Relaxed point defects in Co8Mn7CrS16 (P-4)

Each is one defect in a periodic cell, named by the atoms that it adds and removes. Nearby atoms may have rearranged, and its site needn't be the most stable one. Unless it was free, the lattice is the bulk crystal's, which may come from another functional.

One S vacancy (Co16Cr2Mn14S31, net moment 44 μB), relaxed in r2SCAN:
63
Lattice="7.5928 7.5928 0 -7.5928 7.5928 0 0 0 10.7856" pbc="T T T"
Mn -3.78 3.792 0.003
Co 0.045 3.802 0.002
Co -7.55 7.573 0.033
Co -3.769 7.562 0.013
Co 3.839 7.579 0.015
S -1.813 3.715 1.318
S 1.884 3.869 1.324
S -5.65 7.517 1.303
S 1.939 7.514 1.269
S -1.87 7.631 1.27
S 5.726 7.657 1.285
S -1.811 11.254 1.301
S 1.859 11.462 1.285
Mn 5.648 5.661 2.547
Co -1.84 1.886 2.647
Mn -1.921 5.696 2.641
Co -1.851 9.446 2.649
Mn -5.643 9.489 2.636
Mn 1.959 9.49 2.58
Co 1.913 13.266 2.639
Co 1.906 5.697 2.652
S -0.015 9.396 3.937
S 0.03 13.147 3.879
S -0.041 1.884 3.998
S -3.865 5.649 4.027
S 3.766 5.561 4
S 0.087 5.731 3.957
S -3.696 9.511 4.006
S 3.903 9.589 3.991
Cr -7.238 7.471 5.13
Mn 3.423 7.586 5.058
Co -3.797 3.816 5.379
Mn 0.077 3.823 5.389
Mn -3.769 7.591 5.405
Cr 0.056 7.573 5.431
Co -3.777 11.328 5.371
Mn 0.053 11.294 5.376
S -1.923 3.937 6.675
S 1.984 11.303 6.75
S -1.923 11.437 6.663
S 2.004 3.708 6.757
S -1.86 7.566 6.831
S 1.968 7.623 6.872
S -5.694 7.668 6.858
Co -1.871 5.74 8.112
Co -5.646 9.489 8.142
Co 1.945 9.478 8.125
Mn 1.904 13.236 8.142
Mn 1.943 5.607 8.176
Mn -1.86 9.566 8.157
Mn -1.818 2.521 8.51
Co -1.86 12.438 8.633
S -3.695 5.73 9.444
S 0.153 1.885 9.537
S -0.044 5.671 9.484
S 3.917 5.771 9.468
S -3.835 9.406 9.472
S 3.769 9.417 9.452
S 0.113 9.475 9.483
S -0.023 13.308 9.514
Co 0.018 11.384 10.73
Co 0.031 7.574 10.771
Mn -3.758 11.381 10.759
